Relaxed crystal structures

Ca3Rh2P2 (Pbcm), relaxed in r2SCAN:
{"group": "Pbcm", "cell": {"a": 5.536, "b": 7.746, "c": 12.935}, "sites": [["Ca", "4d", 0.134, 0.2404, 0.25], ["Ca", "8e", 0.3724, 0.6188, 0.6058], ["Rh", "8e", 0.1329, 0.5198, 0.0858], ["P", "4c", 0.0826, 0.25, 0], ["P", "4d", 0.345, 0.5908, 0.25]]}

LiCaP (Pnma), relaxed in r2SCAN:
{"group": "Pnma", "cell": {"a": 7.057, "b": 4.191, "c": 7.711}, "sites": [["Li", "4c", 0.1465, 0.25, 0.0677], ["Ca", "4c", 0.0151, 0.25, 0.6967], ["P", "4c", 0.2688, 0.25, 0.3971]]}

Ca4SiP4 (P-43n), relaxed in r2SCAN:
{"group": "P-43n", "cell": {"a": 11.858}, "sites": [["Ca", "8e", 0.1457, 0.1457, 0.1457], ["Ca", "24i", 0.0956, 0.3548, 0.8663], ["Si", "2a", 0, 0, 0], ["Si", "6c", 0.25, 0.5, 0], ["P", "8e", 0.3905, 0.3905, 0.3905], ["P", "24i", 0.1076, 0.3537, 0.6179]]}

Ca3LaP3 (P213), relaxed in r2SCAN:
{"group": "P2_13", "cell": {"a": 8.844}, "sites": [["Ca", "4a", 0.0648, 0.0648, 0.0648], ["Ca", "4a", 0.5688, 0.5688, 0.5688], ["Ca", "4a", 0.8123, 0.8123, 0.8123], ["La", "4a", 0.3151, 0.3151, 0.3151], ["P", "12b", 0.0002, 0.2501, 0.3761]]}

Ca3LaP3 (R3c), relaxed in r2SCAN:
{"group": "R3c", "cell": {"a": 12.472, "c": 7.718}, "sites": [["La", "6a", 0, 0, 0.13], ["Ca", "18b", 0.2144, 0.9213, 0.2927], ["P", "18b", 0.8342, 0.0426, 0.4175]]}

Ca3LaP3 (R3c), relaxed in r2SCANh:
{"group": "R3c", "cell": {"a": 12.475, "c": 7.721}, "sites": [["La", "6a", 0, 0, 0.13], ["Ca", "18b", 0.2143, 0.9213, 0.2944], ["P", "18b", 0.8343, 0.0428, 0.419]]}

CaAs2P (P-1), relaxed in r2SCAN:
{"group": "P-1", "cell": {"a": 5.788, "b": 5.849, "c": 5.871, "alpha": 69.19, "beta": 80.12, "gamma": 75.86}, "sites": [["Ca", "2i", 0.1869, 0.1448, 0.1466], ["As", "2i", 0.3585, 0.6845, 0.8886], ["As", "2i", 0.1016, 0.2843, 0.6055], ["P", "2i", 0.5021, 0.305, 0.5105]]}
